Relaxed crystal structures

NbVF6 (R-3), relaxed in r2SCAN+U:
{"group": "R-3", "cell": {"a": 5.087, "c": 30.556}, "sites": [["Nb", "3a", 0, 0, 0], ["Nb", "3b", 0, 0, 0.5], ["V", "6c", 0, 0, 0.4126], ["F", "18f", 0.0299, 0.3267, 0.0391], ["F", "18f", 0.3436, 0.3656, 0.1259]]}

V3Tc2F15 (Cm), relaxed in r2SCAN+U:
{"group": "Cm", "cell": {"a": 9.653, "b": 5.569, "c": 11.794, "beta": 105.48}, "sites": [["V", "2a", 0, 0, 0], ["V", "2a", 0.1988, 0, 0.5934], ["V", "2a", 0.3997, 0, 0.1894], ["Tc", "2a", 0.601, 0, 0.7968], ["Tc", "2a", 0.8012, 0, 0.3909], ["F", "2a", 0.1927, 0, 0.1115], ["F", "2a", 0.4028, 0, 0.6987], ["F", "2a", 0.6121, 0, 0.2795], ["F", "2a", 0.8002, 0, 0.8876], ["F", "2a", 0.9908, 0, 0.5006], ["F", "4b", 0.0566, 0.2509, 0.8984], ["F", "4b", 0.1479, 0.2543, 0.6963], ["F", "4b", 0.2409, 0.2537, 0.4847], ["F", "4b", 0.3667, 0.2499, 0.3009], ["F", "4b", 0.4351, 0.2488, 0.0881]]}

V3Tc2F15 (P1), relaxed in r2SCAN+U:
{"group": "P1", "cell": {"a": 5.558, "b": 5.569, "c": 11.82, "alpha": 103.43, "beta": 90.05, "gamma": 119.83}, "sites": [["V", "1a", 0, 0, 0], ["V", "1a", 0.1982, 0.3997, 0.5943], ["V", "1a", 0.7989, 0.5993, 0.4048], ["Tc", "1a", 0.4008, 0.798, 0.2026], ["Tc", "1a", 0.6001, 0.1989, 0.797], ["F", "1a", 0.0169, 0.5374, 0.5084], ["F", "1a", 0.1003, 0.6971, 0.3009], ["F", "1a", 0.1967, 0.4133, 0.0968], ["F", "1a", 0.2136, 0.919, 0.1094], ["F", "1a", 0.2981, 0.084, 0.8932], ["F", "1a", 0.3907, 0.2831, 0.6954], ["F", "1a", 0.4271, 0.8076, 0.6993], ["F", "1a", 0.4912, 0.4831, 0.4949], ["F", "1a", 0.5842, 0.6638, 0.2914], ["F", "1a", 0.6132, 0.1824, 0.3077], ["F", "1a", 0.6973, 0.9019, 0.1043], ["F", "1a", 0.7811, 0.5895, 0.899], ["F", "1a", 0.8018, 0.1079, 0.8975], ["F", "1a", 0.908, 0.3198, 0.7035], ["F", "1a", 0.9678, 0.0045, 0.4932]]}

FeVF6 (R-3), relaxed in r2SCAN+U:
{"group": "R-3", "cell": {"a": 5.072, "c": 13.468}, "sites": [["V", "3a", 0, 0, 0], ["Fe", "3b", 0, 0, 0.5], ["F", "18f", 0.0493, 0.332, 0.0834]]}

CuVF5 (C2/c), relaxed in r2SCAN+U:
{"group": "C2/c", "cell": {"a": 7.865, "b": 7.24, "c": 7.551, "beta": 126.04}, "sites": [["V", "4a", 0, 0, 0], ["Cu", "4b", 0, 0.5, 0], ["F", "4e", 0, 0.0744, 0.25], ["F", "8f", 0.2983, 0.969, 0.188], ["F", "8f", 0.033, 0.2505, 0.9539]]}

Cu3V2F12 (P-1), relaxed in r2SCAN+U:
{"group": "P-1", "cell": {"a": 4.907, "b": 5.061, "c": 9.525, "alpha": 75.02, "beta": 106.4, "gamma": 117.45}, "sites": [["Cu", "1a", 0, 0, 0], ["Cu", "2i", 0.1688, 0.8221, 0.5017], ["V", "2i", 0.4283, 0.6065, 0.238], ["F", "2i", 0.0932, 0.3426, 0.1321], ["F", "2i", 0.7324, 0.6789, 0.137], ["F", "2i", 0.3534, 0.9466, 0.1241], ["F", "2i", 0.4876, 0.2478, 0.3691], ["F", "2i", 0.7957, 0.8792, 0.3805], ["F", "2i", 0.1788, 0.5699, 0.377]]}

Pd3V2F12 (R-3), relaxed in r2SCAN+U:
{"group": "R-3", "cell": {"a": 5.305, "c": 27.388}, "sites": [["Pd", "3a", 0, 0, 0], ["Pd", "6c", 0, 0, 0.1664], ["V", "6c", 0, 0, 0.4122], ["F", "18f", 0.0389, 0.3606, 0.0441], ["F", "18f", 0.3377, 0.3684, 0.1235]]}
